Relaxed surfaces of LiCa2Pd3 (R-3m)

Miller indices refer to the conventional cell with roughly a = 5.6 Å, c = 12.4 Å. A slab's termination, or an adsorbate's site, needn't be the most stable one. Unless it was free, the lattice is the bulk crystal's, which may come from another functional.

A (0001) slab (16 Ca, 8 Li and 24 Pd atoms), relaxed in r2SCAN:
48
Lattice="5.5864 0 0 0 9.6759 0 0 0 31.5472" pbc="T T F"
Li 0 -0.001 7.612
Ca 2.793 2.05 7.991
Ca 0 6.231 8.066
Pd 0 1.671 9.521
Pd 1.394 4.076 9.614
Pd 4.192 4.076 9.614
Pd 2.793 6.464 9.597
Pd 1.415 8.869 9.554
Pd 4.172 8.869 9.554
Ca 2.793 1.596 11.115
Ca 0 6.496 11.178
Li 0 3.246 11.636
Li 2.793 8.059 11.629
Ca 0 0.024 12.067
Ca 2.793 4.851 12.127
Pd 2.793 0.001 13.701
Pd 1.395 2.425 13.704
Pd 4.192 2.425 13.704
Pd 0 4.843 13.732
Pd 1.4 7.269 13.734
Pd 4.186 7.269 13.734
Ca 0 9.67 15.229
Ca 2.793 4.843 15.263
Li 2.793 1.612 15.756
Li 0 6.451 15.791
Ca 0 3.22 16.284
Ca 2.793 8.069 16.318
Pd 1.393 0.794 17.813
Pd 4.193 0.794 17.813
Pd 2.793 3.22 17.815
Pd 1.399 5.638 17.843
Pd 4.188 5.638 17.843
Pd 0 8.062 17.846
Ca 0 3.212 19.42
Ca 2.793 8.04 19.48
Li 0 0.005 19.918
Li 2.793 4.818 19.911
Ca 2.793 1.567 20.37
Ca 0 6.467 20.432
Pd 0 1.599 21.95
Pd 1.399 3.987 21.933
Pd 4.187 3.987 21.933
Pd 2.793 6.392 22.026
Pd 1.378 8.87 21.993
Pd 4.208 8.87 21.993
Ca 2.793 1.832 23.481
Ca 0 6.013 23.556
Li 2.793 8.064 23.935

A (0001) slab (8 Ca, 4 Li and 12 Pd atoms), relaxed in r2SCAN with the first 10 atoms held:
24
Lattice="5.5864 0 0 -2.7932 4.838 0 0 0 31.0439" pbc="T T F"
Ca 0 0 12.145
Pd 2.793 0 13.708
Pd -1.397 2.419 13.708
Pd 1.397 2.419 13.708
Ca 0 0 15.27
Li 2.793 1.613 15.774
Ca 0 3.225 16.277
Pd 1.397 0.806 17.839
Pd 4.19 0.806 17.839
Pd 2.793 3.225 17.839
Li 0 0 7.606
Ca 2.793 1.613 8.092
Pd 0 1.629 9.566
Pd -1.382 4.023 9.566
Pd 1.382 4.023 9.566
Ca 2.793 1.613 11.173
Li 0 3.225 11.646
Ca 0 3.225 19.446
Li 0 0 19.957
Ca 2.793 1.613 20.371
Pd 0 1.617 21.987
Pd -1.393 4.029 21.987
Pd 1.393 4.029 21.987
Ca 2.793 1.613 23.474

A (01-12) slab (16 Ca, 8 Li and 24 Pd atoms), relaxed in r2SCAN:
48
Lattice="5.2416 0 0 0 11.1728 0 0 0 30.2745" pbc="T T F"
Li 4.972 0 7.349
Pd 2.379 0 7.839
Ca 1.559 2.725 8.336
Ca 1.559 8.448 8.336
Pd 4.156 1.403 9.446
Pd 4.156 9.769 9.446
Pd 4.156 4.227 9.506
Pd 4.156 6.946 9.506
Ca 1.521 0 10.42
Ca 1.617 5.586 10.353
Pd 0.393 2.799 11.298
Li 2.991 2.805 11.296
Pd 0.393 8.374 11.298
Li 2.991 8.367 11.296
Ca 4.319 0 12.303
Ca 4.377 5.586 12.274
Pd 1.834 1.412 13.243
Pd 1.852 4.186 13.23
Pd 1.852 6.987 13.23
Pd 1.834 9.761 13.243
Ca 4.566 2.799 14.176
Ca 4.566 8.374 14.176
Li 0.699 0 15.142
Pd 3.32 0 15.142
Li 0.726 5.586 15.132
Pd 3.347 5.586 15.132
Ca 2.1 2.788 16.099
Ca 2.1 8.385 16.099
Pd 4.814 1.401 17.044
Pd 4.832 4.174 17.031
Pd 4.832 6.998 17.031
Pd 4.814 9.772 17.044
Ca 2.289 0 18
Ca 2.347 5.586 17.971
Pd 1.032 2.787 18.976
Li 3.675 2.781 18.979
Pd 1.032 8.386 18.976
Li 3.675 8.392 18.979
Ca 5.049 0 19.921
Ca 5.145 5.586 19.854
Pd 2.51 1.36 20.769
Pd 2.51 4.183 20.828
Pd 2.51 6.99 20.828
Pd 2.51 9.813 20.769
Ca 5.107 2.861 21.938
Ca 5.107 8.312 21.938
Pd 4.287 5.586 22.435
Li 1.694 5.586 22.925

A (20-25) slab (24 Ca, 12 Li and 36 Pd atoms), relaxed in r2SCAN:
72
Lattice="11.1728 0 0 -2.7932 11.5457 0 0 0 25.408" pbc="T T F"
Li 0 0.543 7.265
Ca -0.019 4.795 7.811
Ca 5.605 4.81 7.822
Pd -0.019 7.75 8.534
Pd 5.602 7.76 8.525
Pd 1.436 2.116 8.617
Pd 4.192 2.117 8.626
Pd 6.982 2.123 8.625
Pd 9.733 2.119 8.616
Ca 2.789 8.171 8.849
Ca 0.137 10.783 8.863
Ca 5.446 10.787 8.854
Ca 8.38 8.534 9.063
Li 2.819 4.125 9.282
Li 8.354 4.124 9.306
Pd -0.002 0.153 9.902
Pd 5.588 0.285 10.085
Pd -1.381 6.024 10.209
Pd 1.352 5.991 10.213
Pd 4.235 6.014 10.217
Pd 6.967 6.048 10.212
Ca -0.002 3.268 10.839
Ca 5.588 3.293 10.865
Li 0.02 8.182 10.945
Li 5.565 8.197 10.938
Ca 2.811 1.446 11.209
Ca 8.362 1.442 11.209
Pd -1.406 10.196 11.704
Pd 6.992 10.196 11.705
Pd 1.412 10.227 11.773
Pd 4.175 10.229 11.775
Pd 2.797 4.386 11.923
Pd 8.376 4.389 11.925
Ca 8.384 7.427 12.39
Ca 2.788 7.457 12.367
Li 0.001 0.678 12.659
Li 5.585 0.732 12.749
Ca 0.005 5.498 13.041
Ca 5.581 5.528 13.018
Pd -0.004 8.569 13.484
Pd 5.59 8.567 13.483
Pd 1.381 2.728 13.635
Pd 9.791 2.726 13.633
Pd 4.199 2.76 13.704
Pd 6.973 2.759 13.703
Ca -0.017 11.509 14.199
Ca 5.603 11.513 14.199
Li 2.773 4.773 14.463
Li 8.401 4.758 14.47
Ca 8.378 9.662 14.543
Ca 2.795 9.687 14.569
Pd -1.441 6.941 15.191
Pd 4.174 6.931 15.199
Pd 6.999 6.908 15.196
Pd 1.441 6.964 15.195
Pd -0.001 1.125 15.323
Pd 5.588 1.257 15.506
Li -0.025 8.83 16.126
Li 5.612 8.831 16.102
Ca 5.586 4.421 16.345
Ca 2.656 2.172 16.545
Ca 8.52 2.169 16.554
Ca 0.004 4.784 16.559
Pd -1.399 10.838 16.782
Pd 1.357 10.839 16.791
Pd 4.233 10.837 16.792
Pd 6.984 10.833 16.783
Pd 2.812 5.205 16.874
Pd 8.364 5.195 16.883
Ca 8.361 8.146 17.586
Ca 2.812 8.16 17.597
Li 5.587 0.867 18.143

A (10-11) slab (12 Ca, 6 Li and 18 Pd atoms), relaxed in r2SCAN with the first 16 atoms held:
36
Lattice="5.5864 0 0 0 8.8707 0 0 0 28.5405" pbc="T T F"
Ca 2.793 2.559 12.017
Ca 0 6.994 12.017
Pd 0 4.014 12.585
Pd 2.793 8.45 12.585
Ca 0 1.035 13.153
Ca 2.793 5.47 13.153
Li 2.793 0.917 14.838
Pd 1.397 3.135 14.838
Pd 4.19 3.135 14.838
Li 0 5.353 14.838
Pd 1.397 7.57 14.838
Pd 4.19 7.57 14.838
Ca 0 0.8 16.524
Ca 2.793 5.235 16.524
Pd 2.793 2.255 17.092
Pd 0 6.691 17.092
Ca 0 4.227 7.581
Pd 2.793 5.339 8.11
Pd 0 1.488 8.275
Ca 2.793 2.228 8.504
Ca 0 7.48 8.501
Li 2.793 7.096 10.149
Pd 1.398 4.87 10.344
Pd 4.189 4.87 10.344
Pd 1.375 0.433 10.439
Pd 4.211 0.433 10.439
Li 0 2.706 10.395
Ca 2.793 8.139 17.594
Ca 0 3.694 18.023
Pd 1.39 1.257 19.224
Pd 4.196 1.257 19.224
Pd 1.453 5.957 19.241
Pd 4.133 5.957 19.241
Li 0 8.019 19.399
Li 2.793 3.575 19.831
Ca 2.793 8.068 20.908

A (11-23) slab (20 Ca, 10 Li and 30 Pd atoms), relaxed in r2SCAN:
60
Lattice="9.481 0 0 2.504 10.1797 0 0 0 26.5902" pbc="T T F"
Pd 3.453 5.592 7.847
Ca 8.1 4.016 8.241
Ca 9.385 9.024 8.267
Li 4.676 1.291 8.469
Li 5.869 6.412 8.484
Ca 3.391 8.357 8.582
Pd 9.304 1.138 8.793
Ca 2.035 3.221 8.81
Pd 10.502 6.236 8.757
Pd 5.203 3.842 8.859
Pd 6.438 8.969 8.915
Pd 6.821 1.758 9.832
Pd 8.041 6.853 9.849
Ca 2.087 0.324 10.726
Ca 3.366 5.518 10.676
Li 10.363 7.508 10.937
Pd 4.313 2.361 10.952
Li 9.094 2.413 10.955
Pd 9.662 4.92 10.963
Pd 5.584 7.508 11.019
Pd 10.94 9.999 10.963
Ca 6.57 4.51 11.244
Ca 7.828 9.612 11.268
Pd 1.872 3.021 12.115
Pd 3.13 8.128 12.161
Ca 6.695 1.615 12.995
Ca 7.939 6.704 13.008
Pd 3.524 1.099 13.295
Li 4.144 3.641 13.256
Pd 8.899 3.642 13.3
Pd 4.776 6.188 13.295
Li 5.408 8.736 13.334
Pd 10.134 8.735 13.291
Ca 0.352 0.582 13.596
Ca 1.613 5.673 13.582
Pd 6.421 4.249 14.429
Pd 7.68 9.356 14.475
Ca 1.724 2.765 15.322
Ca 2.982 7.867 15.346
Pd 8.093 2.378 15.627
Pd 3.968 4.869 15.571
Pd 9.371 7.457 15.627
Pd 5.238 10.016 15.638
Li 9.938 9.964 15.635
Li 8.669 4.869 15.653
Ca 4.961 1.873 15.864
Ca 6.185 6.859 15.914
Pd 1.51 5.524 16.741
Pd 0.227 0.439 16.758
Pd 3.114 3.408 17.676
Pd 4.349 8.535 17.731
Pd 7.224 1.059 17.797
Pd 8.531 6.141 17.833
Ca 7.517 9.156 17.78
Ca 6.161 4.02 18.008
Li 2.371 0.906 18.121
Li 3.682 5.965 18.106
Ca 9.647 3.353 18.323
Ca 10.933 8.361 18.349
Pd 6.098 6.785 18.743
